Relaxed structures from a DFT study of an O vacancy near the interface of amorphous Al2O3 on amorphous InGaZnO4

They can include metastable forms and reference structures, such as a clean host or a free molecule. Learned potentials proposed many of the starting structures, and made any amorphous part.

A periodic cell (Al104Ga40In40O315Zn40), relaxed in HSE06:
539
Lattice="11 11 0 -11 11 0 0 0 25.6374" pbc="T T T"
O -3.423 9.459 0.217
O 7.578 9.462 0.214
O 0.267 9.9 0.221
O 0.26 20.902 0.224
Ga -2.699 3.747 0.3
Ga -2.692 14.751 0.298
In 2.584 3.95 0.485
In 2.585 14.946 0.482
O -5.304 7.189 0.634
O 5.701 7.193 0.639
Zn -4.088 11.223 0.647
Zn 6.91 11.224 0.649
Zn -7.462 11.546 0.661
Zn 3.548 11.545 0.669
In -1.592 9.068 1.043
In -1.594 20.067 1.044
O -2.023 5.32 1.077
In -0.049 6.125 1.148
In -7.425 7.515 1.057
In 3.579 7.516 1.061
O 1.39 7.701 1.111
Ga -5.312 16.308 1.064
O -2.017 16.325 1.073
Ga 5.685 16.305 1.064
In -0.044 17.128 1.147
O 1.388 18.706 1.108
O -5.165 14.22 1.167
O 5.836 14.218 1.167
O 3.836 5.396 1.279
O 3.833 16.394 1.276
O -1.92 2.678 1.61
Zn -0.01 2.877 1.612
O -7.663 9.809 1.575
O 3.341 9.804 1.576
O -7.949 13.208 1.632
O 3.058 13.21 1.635
O -1.916 13.682 1.608
Zn -0.007 13.879 1.61
O 0.385 0.947 1.72
O 0.389 11.949 1.716
Zn -9.541 9.639 1.816
Zn 1.463 9.638 1.815
O 0.917 4.466 2.183
O 0.919 15.466 2.183
O -5.188 11.282 2.317
O 5.807 11.284 2.316
O -1.342 7.526 2.515
O -2.192 10.556 2.476
O 8.805 10.553 2.483
O -1.344 18.527 2.516
Ga -5.184 13.103 2.561
Ga 5.814 13.104 2.564
O -4.624 5.562 2.853
Zn -2.561 5.792 2.932
O -4.62 16.565 2.852
Zn -2.56 16.794 2.926
O -6.709 7.699 3.064
O 4.293 7.698 3.069
Ga -0.627 11.283 3.078
Ga 10.37 11.282 3.083
Ga -8.153 13.017 3.431
Ga 2.849 13.019 3.434
Zn -2.144 2.85 3.518
O 0.414 9.716 3.484
In -6.73 9.875 3.456
In 4.272 9.875 3.458
Zn -2.142 13.855 3.516
O 0.411 20.715 3.486
O 1.071 6.71 3.703
O 1.067 17.709 3.7
O -3.83 13.045 3.807
O 7.167 13.042 3.813
Ga -0.249 7.968 3.943
O -6.395 13.658 3.873
O 4.606 13.659 3.88
Ga -0.253 18.967 3.947
Ga 1.356 4.867 3.964
Zn -6 15.669 3.973
Zn 5.001 15.668 3.982
Ga 1.355 15.866 3.964
In -3.619 10.903 4.121
In 7.382 10.902 4.131
O -8.095 11.342 4.121
O 2.905 11.341 4.117
O -1.7 4.544 4.262
Zn 2.887 7.111 4.268
In -4.988 7.326 4.28
In 6.011 7.326 4.286
O -1.702 15.549 4.26
Zn 2.885 18.11 4.26
O 1.647 3.001 4.367
O -4.974 9.382 4.398
O 6.027 9.383 4.401
O 1.647 14.001 4.369
O -0.882 1.447 4.482
O -0.88 12.45 4.476
O 3.216 5.174 4.56
O 3.215 16.175 4.562
O -3.111 6.897 5.001
Zn -9.39 10.173 5.03
Zn 1.613 10.176 5.03
O -3.113 17.905 5.01
O -8.03 8.823 5.121
O 2.973 8.826 5.126
O -2.255 10.07 5.495
O 8.744 10.071 5.509
Ga -5.302 13.401 5.503
Ga 5.698 13.398 5.508
O -4.83 15.201 5.52
O 6.172 15.199 5.529
Zn 0.131 2.958 5.677
O -0.377 8.112 5.735
Zn 0.13 13.962 5.678
O -0.38 19.11 5.739
O 0.86 4.912 5.883
O -4.432 11.872 5.93
O 6.565 11.868 5.938
O 0.858 15.913 5.883
In -2.756 5.004 5.954
In -2.764 16.009 5.95
O -5.944 6.839 6.118
O 5.052 6.842 6.125
In 2.791 4.036 6.37
In 2.787 15.038 6.376
In -1.23 11.54 6.475
In 9.77 11.539 6.489
In -2.351 8.227 6.558
O -6.864 13.322 6.583
O 4.133 13.322 6.588
In -2.352 19.229 6.571
Zn 0.281 6.546 6.716
O -10.177 10.738 6.724
O 0.821 10.74 6.723
Zn 0.275 17.544 6.719
In -7.134 8.295 6.927
In 3.87 8.306 6.934
O -1.267 2.599 7.035
O -1.272 13.598 7.028
Zn -8.259 11.942 7.112
Zn 2.732 11.946 7.127
O 1.494 2.54 7.193
O 1.488 13.542 7.196
O -6.848 10.393 7.288
O 4.145 10.403 7.3
Zn -5.365 5.399 7.382
O -1.608 6.312 7.363
Zn -5.373 16.405 7.392
O -1.613 17.309 7.367
O 1.728 7.705 7.615
O 1.728 18.702 7.611
In -4.629 10.817 7.66
In 6.374 10.824 7.676
O -3.564 4.437 7.787
O -3.938 8.815 7.802
O 7.057 8.817 7.814
O -3.577 15.439 7.781
Ga 0.823 9.319 7.926
Ga 0.819 20.315 7.925
O 3.987 4.495 8
O 3.992 15.5 7.999
O -2.561 11.424 8.137
O 8.444 11.424 8.156
In -2.916 13.558 8.492
In 8.096 13.561 8.513
Ga -6.585 13.724 8.56
Ga 4.419 13.724 8.555
O -0.863 9.069 8.659
O -4.917 12.891 8.652
O 6.089 12.896 8.652
O -0.863 20.066 8.664
In 0.253 3.023 8.822
In 0.244 14.023 8.827
Zn -2.434 5.516 9.01
O -6.801 8.329 9.02
O 4.197 8.336 9.027
Zn -2.45 16.516 9.011
O -7.658 12.169 9.111
O 3.334 12.18 9.128
Ga -7.11 10.225 9.179
Ga 3.886 10.232 9.192
O -5.082 6.118 9.275
O 5.916 6.115 9.287
O -9.018 9.778 9.35
O 1.976 9.781 9.357
O -0.025 1.1 9.564
O -1.551 3.797 9.635
Zn 2.257 7.597 9.579
In -4.701 8.143 9.639
O -0.028 12.099 9.567
O -1.576 14.785 9.624
Zn 2.262 18.612 9.579
In 6.291 8.145 9.65
O -5.295 10.379 9.774
O 5.699 10.395 9.783
O 1.673 3.904 10.027
In -1.627 10.916 9.963
In 9.376 10.927 9.993
O 1.68 14.91 10.007
Zn -9.319 11.522 10.149
O -2.669 7.06 10.225
Ga -1.01 7.909 10.154
Zn 1.67 11.514 10.173
O -2.666 18.055 10.232
Ga -1.011 18.912 10.162
Ga 4.706 5.3 10.391
O 0.489 6.928 10.401
O -6.481 14.442 10.376
O 4.527 14.443 10.367
Ga 4.707 16.3 10.37
O 0.498 17.943 10.406
Zn -4.861 12.228 10.549
Zn 6.144 12.248 10.556
O -2.91 12.479 10.588
O 8.097 12.505 10.592
O 3.225 6.439 10.771
O 3.223 17.436 10.766
Ga 2.873 3.036 11.206
Ga 2.877 14.029 11.177
O -1.254 9.379 11.312
O -1.249 20.377 11.325
In 1.197 5.33 11.615
In 1.231 16.354 11.598
In -1.798 2.842 11.744
O -8.808 12.425 11.727
O 2.178 12.44 11.74
In -1.835 13.838 11.724
O 5.887 8.498 11.938
O -7.619 9.357 11.866
O 3.376 9.382 11.87
O -5.552 5.936 12.03
O 5.447 5.943 12.046
Zn -3.453 6.267 11.973
Ga -6.77 7.521 11.993
Ga 4.221 7.528 11.996
O -5.105 8.491 11.959
Zn -3.457 17.272 11.98
O -5.724 12.205 12.243
O 5.256 12.229 12.239
O -0.082 14.737 12.179
O -0.046 3.688 12.267
O -2.881 4.513 12.402
Zn -6.011 10.327 12.426
Zn 4.989 10.345 12.417
O -2.886 15.517 12.418
O 2.859 4.282 12.524
O 2.855 15.27 12.502
O -0.864 1.086 12.805
O -0.847 12.15 12.827
Ga 0.958 1.271 13.073
Ga -1.21 8.927 13.105
Ga 0.973 12.312 13.113
Ga -1.203 19.936 13.127
O -2.704 7.75 13.212
O -2.703 18.76 13.215
Ga -8.715 9.104 13.349
O 0.544 8.289 13.436
Ga 2.28 9.134 13.353
Zn 4.36 15.898 13.444
O 0.545 19.263 13.444
Zn 4.374 4.904 13.474
O 3.252 7.367 13.521
O 3.273 18.346 13.526
O 0.583 5.618 13.646
Ga 6.684 8.449 13.75
Ga -5.045 13.021 13.703
Ga 5.943 13.03 13.706
O 0.626 16.595 13.677
Ga -4.311 8.436 13.769
O -3.192 13.194 13.815
O 7.792 13.179 13.789
O -9.459 10.747 13.927
Al -0.007 15.004 13.928
O 1.53 10.778 13.95
O -5.126 14.813 14.029
O 5.878 14.835 14.029
Al 0.067 3.997 14.055
Al -3.239 4.051 14.065
O -4.75 10.186 14.085
O 6.251 10.202 14.068
Al -3.261 15.069 14.084
O 1.032 2.544 14.344
O 1.017 13.643 14.354
O -1.518 9.929 14.59
O 9.494 9.925 14.624
Al 0.653 6.983 14.655
Al 0.656 17.971 14.678
O -1.547 3.813 14.847
In -1.691 12.05 14.804
In 9.307 12.056 14.799
O -1.532 14.896 14.856
O -3.52 5.572 15.045
O -7.88 9.227 15.118
O 3.097 9.238 15.124
O -3.557 16.591 15.063
O -5.248 7.603 15.225
O 5.725 7.639 15.191
Al -7.34 7.506 15.338
Al 3.642 7.514 15.328
O 4.146 5.711 15.37
O 5.318 12.442 15.386
O -5.655 12.456 15.399
O 4.144 16.697 15.361
O -0.796 7.236 15.609
O -0.794 18.226 15.628
O 1.977 6.771 15.748
Al -9.04 10.438 15.667
Al 1.943 10.445 15.691
Al -4.804 10.926 15.687
Al 6.186 10.918 15.682
Al -5.155 5.676 15.831
O 1.99 17.768 15.767
O 3.094 3.413 15.854
O 3.077 14.41 15.867
Al -5.163 16.777 15.925
Al 1.425 2.532 16.093
O 0.682 4.269 16.117
Al 2.468 5.057 16.102
Al -2.354 6.486 16.064
Al -1.173 8.97 16.051
Al 1.395 13.545 16.118
Al 2.493 16.06 16.133
Al -2.363 17.485 16.061
Al -1.16 19.964 16.09
O -3.159 11.281 16.236
O 7.824 11.313 16.225
O -8.742 12.003 16.317
O 2.232 12.017 16.324
O -2.806 8.239 16.372
O 8.188 8.234 16.387
O 0.45 9.673 16.394
O -0.474 12.887 16.411
Al -6.378 13.782 16.426
Al 4.601 13.753 16.427
O 0.703 15.275 16.382
O 0.484 20.655 16.381
O -0.458 1.872 16.46
Al -1.161 3.573 16.665
Al -1.149 14.582 16.675
O -5.457 9.748 16.803
O 5.54 9.737 16.808
O 5.76 15.089 16.782
O -5.249 15.152 16.83
Al -4.485 8.209 16.937
Al 6.502 8.172 16.941
O -2.063 5.137 17.203
O -2.923 13.775 17.222
O 8.09 13.802 17.246
O -2.101 16.139 17.215
O -7.019 7.674 17.301
O 3.939 7.672 17.294
O -4.337 6.382 17.365
Al -3.706 4.311 17.625
Al -3.697 15.266 17.638
O -8.259 10.168 17.7
O 2.716 10.169 17.694
Al 4.182 9.315 17.841
Al -3.086 12.128 17.781
Al 7.902 12.148 17.777
O 2.525 5.218 17.872
Al -6.796 9.318 17.855
O -6.687 12.944 17.936
O 4.295 12.925 17.939
O 2.598 16.23 17.896
O 1.547 2.577 18.069
Al 0.969 9.582 18.105
Al -8.351 12.06 18.147
O 1.527 13.548 18.115
Al 1 20.581 18.09
Al 2.629 12.054 18.162
Al 2.727 6.881 18.342
Al 2.761 17.894 18.352
O -0.672 3.509 18.5
O -0.721 14.491 18.524
Al 1.129 15.329 18.503
O -0.807 20.084 18.547
Al -0.106 1.786 18.637
Al 1.149 4.307 18.629
O 1.369 7.949 18.578
O -0.813 9.087 18.589
O 6.489 11.53 18.65
O 1.39 18.951 18.578
O -4.264 8.487 18.719
O 6.728 8.461 18.718
O -4.505 11.529 18.653
O 9.331 11.805 18.748
Al -0.107 12.799 18.725
O -10.128 11.201 18.833
O -1.664 11.81 18.767
O 0.099 16.757 18.84
O 0.116 5.746 18.897
O 0.861 11.195 18.87
Al -3.795 6.776 19.148
Al -1.54 5.043 19.213
Al -1.534 16.05 19.217
Al -3.787 17.771 19.161
O -3.536 4.736 19.333
O -2.059 6.824 19.334
Al -0.31 7.433 19.287
O -3.552 15.756 19.325
Al -0.299 18.433 19.27
O -2.055 17.831 19.361
Al -5.873 12.506 19.475
Al 5.119 12.502 19.475
O 4.548 9.347 19.626
O -6.442 9.351 19.637
Al 9.486 10.294 19.643
Al -1.511 10.3 19.671
Al -4.615 9.962 19.797
Al 6.377 9.961 19.789
O 3.464 6.74 19.948
O -7.647 11.883 19.883
O 3.344 11.876 19.893
O 3.474 17.762 19.965
O 1.873 4.245 20.342
O 1.837 15.277 20.308
O 0.451 1.912 20.446
O -5.043 6.386 20.357
O 5.951 6.385 20.363
O -3.004 10.172 20.511
O 7.996 10.156 20.491
O 0.438 12.901 20.499
O -5.007 13.804 20.454
O 5.986 13.798 20.453
Al 4.846 7.764 20.734
Al -10.032 11.197 20.717
Al -6.144 7.766 20.75
O -8.937 9.761 20.847
Al 0.969 11.185 20.751
Al -4.86 15.623 20.798
Al 6.15 15.62 20.785
O -1.232 4.701 20.943
O 2.064 9.748 20.861
Al -7.246 10.464 20.946
Al 3.753 10.461 20.948
O 5.574 11.348 20.88
O -5.423 11.356 20.885
O -1.226 15.705 20.943
O 0.103 7.466 21.012
Al 2.94 16.471 21.031
O 0.121 18.462 20.994
Al 2.948 5.473 21.053
O -0.564 10.365 21.108
O -0.56 21.364 21.078
O 6.197 8.787 21.447
Al 1.307 14.034 21.449
Al 1.298 3.001 21.469
O -4.792 8.784 21.458
O 4.371 4.566 21.638
O 4.365 15.564 21.621
Al 0.057 5.772 21.808
Al 1.66 8.162 21.775
Al -4.399 12.663 21.816
Al 6.597 12.662 21.811
Al 0.073 16.773 21.806
Al 1.67 19.169 21.765
O 3.618 8.243 22.002
O -7.378 8.272 22.005
Al -3.405 9.62 22.137
Al 7.592 9.617 22.122
O 1.828 6.277 22.152
O -2.738 13.346 22.247
O 8.259 13.342 22.244
O 1.842 17.287 22.152
O -3.818 4.848 22.303
O -3.814 15.853 22.304
Al -2.133 4.195 22.388
Al -2.127 15.203 22.388
O -10.01 11.464 22.53
O -8.315 13.452 22.498
O 2.682 13.454 22.485
O 0.441 3.976 22.632
O 1 11.434 22.561
O 0.456 14.994 22.632
O -7.137 10.941 22.752
O 3.865 10.937 22.752
Al -0.397 10.225 22.889
Al -6.861 14.358 22.912
Al 4.138 14.36 22.901
Al -0.397 21.233 22.864
O -1.947 9.069 22.998
O 9.055 9.071 22.978
O -4.006 11.107 23.008
O 6.996 11.104 22.997
O -1.214 5.93 23.086
O -5.393 13.392 23.123
O 5.604 13.389 23.119
O -1.209 16.938 23.079
O 0.755 8.832 23.276
Al -8.541 11.849 23.299
Al 2.467 11.856 23.305
O 0.761 19.85 23.265
O -5.964 6.457 23.587
O 5.038 6.451 23.604
Al -6.852 7.92 23.627
Al 4.152 7.915 23.628
Al -4.423 5.756 23.706
Al -5.651 10.84 23.72
Al 5.352 10.838 23.718
Al -4.418 16.757 23.71
Al -1.715 18.459 23.75
Al -1.718 7.452 23.758
Al -2.302 12.722 23.862
Al 8.695 12.718 23.86
O -1.691 3.537 24.195
O -3.416 7.155 24.187
O -5.634 9.134 24.238
O 5.369 9.132 24.233
O -1.016 11.525 24.184
O 9.985 11.523 24.171
O -1.684 14.542 24.192
O -3.413 18.16 24.183
Al 0.096 3.92 24.321
Al 0.104 14.925 24.319
O -6.941 14.472 24.676
O 4.057 14.47 24.668
O 2.835 8.048 24.759
O 2.831 19.052 24.757
Al 1.044 8.382 25.007
O -8.866 11.526 24.956
O 2.146 11.537 24.965
Al -5.286 13.645 25.017
Al 5.712 13.645 25.012
Al 1.04 19.39 25
O -4.312 4.608 25.098
O -4.305 15.611 25.102
O 0.997 5.116 25.218
O -0.735 7.651 25.226
Al -4.443 8.214 25.18
Al 6.559 8.216 25.179
O -5.808 11.811 25.213
O 5.195 11.809 25.21
O -3.498 12.96 25.172
O 7.5 12.956 25.171
O 1.001 16.121 25.22
O -0.733 18.657 25.217
O 0.562 2.556 25.326
O 0.57 13.561 25.323
Al 0.426 0.732 25.486
Al 0.434 11.734 25.485
